Relaxed surfaces of NdSb5O12 (R-3m)

Miller indices refer to the conventional cell with roughly a = 7.2 Å, c = 15.6 Å. A slab's termination, or an adsorbate's site, needn't be the most stable one. Unless it was free, the lattice is the bulk crystal's, which may come from another functional.

A (10-14) slab with H2O added as an adsorbate (2 H, 3 Nd, 37 O and 15 Sb atoms), relaxed in r2SCAN with the first 15 atoms held:
57
Lattice="7.2919 0 0 0 10.0225 0 0 0 25.7961" pbc="T T F"
O 4.458 2.674 6.269
O 0.169 0.647 6.731
Sb 7.267 5.918 6.832
O 7.14 7.864 6.803
Sb 5.793 1.587 6.965
O 5.191 10.004 7.777
O 1.503 5.658 8.05
O 5.844 5.663 8.133
Sb 7.066 9.209 8.195
O 1.682 2.734 8.28
Nd 3.581 3.939 8.34
O 6.076 2.798 8.42
O 3.676 6.604 9.129
O 1.331 8.356 9.162
O 5.946 8.329 9.549
O 0.114 0.545 9.593
Sb 0.376 2.548 9.667
Sb 1.841 6.554 9.803
Sb 5.47 6.456 9.914
Sb 3.59 0.381 10.345
O 3.63 2.388 10.288
O 5.006 4.607 10.44
O 2.309 4.701 10.461
O 0.036 6.311 10.578
O 2.219 7.423 11.546
O 5.092 0.365 11.613
Sb 3.643 3.832 11.647
O 2.186 0.286 11.748
O 5.106 7.289 11.676
Nd 7.286 8.859 11.661
O 0.004 1.34 12.723
O 2.292 3.012 12.844
O 5.017 3.048 12.849
O 3.689 5.277 13.006
Sb 3.625 7.281 12.956
Sb 5.445 1.183 13.387
Sb 1.814 1.149 13.494
Sb 0.237 5.172 13.536
O 0.017 7.141 13.567
O 5.908 9.337 13.77
O 1.307 9.329 14.072
O 3.645 1.056 14.159
Nd 3.759 3.738 14.946
O 1.715 5.14 14.917
O 6.188 4.863 14.975
Sb 7.086 8.459 15.097
O 5.794 2.016 15.168
O 1.455 2.077 15.215
H 1.466 5.833 15.583
O 5.313 7.705 15.747
O 0.415 6.982 16.271
Sb 7.248 1.761 16.467
Sb 5.876 6.042 16.523
O 7.184 9.848 16.457
O 4.243 5.096 16.687
O 6.541 5.545 18.269
H 0.097 5.997 18.381

A (10-14) slab with H2O added as an adsorbate (2 H, 3 Nd, 37 O and 15 Sb atoms), relaxed in r2SCAN with the first 15 atoms held:
57
Lattice="7.2919 0 0 0 10.0225 0 0 0 25.7961" pbc="T T F"
O 4.458 2.674 6.269
O 0.169 0.647 6.731
Sb 7.267 5.918 6.832
O 7.14 7.864 6.803
Sb 5.793 1.587 6.965
O 5.191 10.004 7.777
O 1.503 5.658 8.05
O 5.844 5.663 8.133
Sb 7.066 9.209 8.195
O 1.682 2.734 8.28
Nd 3.581 3.939 8.34
O 6.076 2.798 8.42
O 3.676 6.604 9.129
O 1.331 8.356 9.162
O 5.946 8.329 9.549
O 0.105 0.541 9.597
Sb 0.377 2.545 9.667
Sb 1.838 6.554 9.804
Sb 5.471 6.456 9.915
Sb 3.614 0.374 10.33
O 3.643 2.382 10.274
O 5.009 4.607 10.43
O 2.311 4.697 10.443
O 0.036 6.321 10.587
O 2.214 7.425 11.549
O 5.092 0.352 11.628
Sb 3.646 3.835 11.626
O 2.197 0.26 11.721
O 5.106 7.282 11.688
Nd 7.265 8.828 11.672
O 0.013 1.325 12.693
O 2.28 2.989 12.787
O 4.999 3.063 12.838
O 3.64 5.27 13.004
Sb 3.608 7.266 12.958
Sb 1.824 1.137 13.444
Sb 5.459 1.216 13.381
O 0.03 7.139 13.737
Sb 0.166 5.131 13.807
O 5.925 9.374 13.81
O 3.652 1.098 14.149
O 1.351 9.341 14.066
Nd 3.51 3.683 14.9
O 1.619 4.961 15.036
O 5.831 2.086 15.129
Sb 7.144 8.564 15.136
O 1.489 2.072 15.169
O 6.028 4.977 15.318
O 5.415 7.766 15.877
Sb 7.274 1.884 16.434
O 0.602 7.236 16.503
O 7.223 9.976 16.463
Sb 6.239 6.277 16.746
O 3.468 4.596 17.17
H 2.757 5.25 17.212
H 4.233 4.92 17.751
O 5.608 5.528 18.288

A (10-14) slab with H2O added as an adsorbate (2 H, 3 Nd, 37 O and 15 Sb atoms), relaxed in r2SCAN with the first 15 atoms held:
57
Lattice="7.2919 0 0 0 10.0225 0 0 0 25.7961" pbc="T T F"
O 4.458 2.674 6.269
O 0.169 0.647 6.731
Sb 7.267 5.918 6.832
O 7.14 7.864 6.803
Sb 5.793 1.587 6.965
O 5.191 10.004 7.777
O 1.503 5.658 8.05
O 5.844 5.663 8.133
Sb 7.066 9.209 8.195
O 1.682 2.734 8.28
Nd 3.581 3.939 8.34
O 6.076 2.798 8.42
O 3.676 6.604 9.129
O 1.331 8.356 9.162
O 5.946 8.329 9.549
O 0.114 0.545 9.593
Sb 0.376 2.548 9.666
Sb 1.84 6.555 9.803
Sb 5.469 6.457 9.914
Sb 3.589 0.383 10.345
O 3.626 2.39 10.289
O 5.005 4.607 10.441
O 2.309 4.702 10.46
O 0.035 6.311 10.578
O 2.218 7.423 11.545
O 5.093 0.369 11.611
Sb 3.64 3.835 11.648
O 2.186 0.285 11.749
O 5.104 7.292 11.675
Nd 7.282 8.858 11.66
O 0.005 1.345 12.725
O 2.291 3.013 12.844
O 5.015 3.051 12.848
O 3.687 5.281 13.008
Sb 3.622 7.285 12.954
Sb 5.445 1.187 13.385
Sb 1.814 1.149 13.494
Sb 0.229 5.177 13.548
O 0.012 7.145 13.57
O 5.905 9.342 13.769
O 1.304 9.333 14.076
O 3.646 1.056 14.159
Nd 3.753 3.735 14.948
O 1.711 5.142 14.923
O 6.184 4.87 14.991
Sb 7.08 8.466 15.099
O 5.794 2.019 15.167
O 1.458 2.079 15.218
H 1.471 5.832 15.593
O 5.302 7.718 15.747
O 0.401 6.99 16.277
Sb 7.248 1.768 16.465
Sb 5.857 6.056 16.531
O 7.184 9.856 16.458
O 4.228 5.101 16.682
O 6.483 5.608 18.303
H 0.028 6.076 18.428

A (10-14) slab (3 Nd, 36 O and 15 Sb atoms), relaxed in r2SCAN with the first 15 atoms held:
54
Lattice="7.2919 0 0 0 10.0225 0 0 0 25.7961" pbc="T T F"
O 4.458 2.674 6.269
O 0.169 0.647 6.731
Sb 7.267 5.918 6.832
O 7.14 7.864 6.803
Sb 5.793 1.587 6.965
O 5.191 10.004 7.777
O 1.503 5.658 8.05
O 5.844 5.663 8.133
Sb 7.066 9.209 8.195
O 1.682 2.734 8.28
Nd 3.581 3.939 8.34
O 6.076 2.798 8.42
O 3.676 6.604 9.129
O 1.331 8.356 9.162
O 5.946 8.329 9.549
O 0.117 0.543 9.598
Sb 0.378 2.55 9.668
Sb 1.838 6.551 9.8
Sb 5.47 6.454 9.917
Sb 3.603 0.383 10.345
O 3.622 2.389 10.289
O 5.005 4.606 10.439
O 2.31 4.696 10.453
O 0.035 6.319 10.573
O 2.211 7.43 11.53
O 5.112 0.389 11.604
Sb 3.644 3.838 11.647
Nd 7.287 8.851 11.646
O 5.115 7.283 11.689
O 2.207 0.248 11.761
O 0.033 1.355 12.72
O 2.309 2.978 12.837
O 5.003 3.069 12.859
Sb 3.607 7.295 12.947
O 3.618 5.288 13.004
Sb 5.467 1.22 13.376
Sb 1.836 1.125 13.494
Sb 0.38 5.127 13.621
O 0.12 7.134 13.695
O 5.945 9.367 13.74
O 1.331 9.344 14.139
O 3.673 1.066 14.165
O 6.077 4.876 14.864
Nd 3.581 3.739 14.957
O 1.681 4.946 15.014
Sb 7.066 8.489 15.097
O 1.501 2.018 15.244
O 5.841 2.014 15.159
O 5.19 7.692 15.514
Sb 5.796 6.086 16.32
Sb 7.263 1.758 16.461
O 7.13 9.835 16.488
O 0.17 7.026 16.56
O 4.464 4.992 17.014

A (10-14) slab with NH3 added as an adsorbate (3 H, 1 N, 3 Nd, 36 O and 15 Sb atoms), relaxed in r2SCAN with the first 15 atoms held:
58
Lattice="7.2919 0 0 0 10.0225 0 0 0 25.7961" pbc="T T F"
O 4.458 2.674 6.269
O 0.169 0.647 6.731
Sb 7.267 5.918 6.832
O 7.14 7.864 6.803
Sb 5.793 1.587 6.965
O 5.191 10.004 7.777
O 1.503 5.658 8.05
O 5.844 5.663 8.133
Sb 7.066 9.209 8.195
O 1.682 2.734 8.28
Nd 3.581 3.939 8.34
O 6.076 2.798 8.42
O 3.676 6.604 9.129
O 1.331 8.356 9.162
O 5.946 8.329 9.549
O 0.089 0.543 9.6
Sb 0.376 2.547 9.667
Sb 1.838 6.555 9.802
Sb 5.473 6.454 9.914
Sb 3.597 0.369 10.349
O 3.658 2.376 10.275
O 5.013 4.606 10.438
O 2.316 4.698 10.439
O 0.039 6.32 10.584
O 2.219 7.444 11.542
Sb 3.644 3.824 11.63
O 2.144 0.317 11.7
O 5.045 0.307 11.686
O 5.115 7.283 11.686
Nd 7.248 8.864 11.677
O 7.243 1.32 12.722
O 2.24 3.015 12.77
O 4.956 3.035 12.872
Sb 3.612 7.262 12.939
O 3.634 5.276 12.976
Sb 1.784 1.183 13.441
Sb 5.403 1.191 13.439
Sb 0.168 5.156 13.639
O 0.023 7.163 13.695
O 5.88 9.35 13.901
O 1.332 9.37 14.021
O 3.59 1.07 14.171
Nd 3.481 3.789 14.936
O 1.597 5.118 14.931
O 5.988 4.892 14.998
Sb 7.189 8.534 15.128
O 5.768 2.011 15.205
O 1.428 2.129 15.166
H 1.644 6.563 15.79
O 5.707 7.619 16.056
N 1.365 7.441 16.304
Sb 7.25 1.848 16.464
H 2.177 8.024 16.489
O 0.004 9.927 16.482
Sb 5.722 5.8 16.7
O 3.982 5.118 16.794
H 0.957 7.102 17.189
O 7.034 5.638 17.95
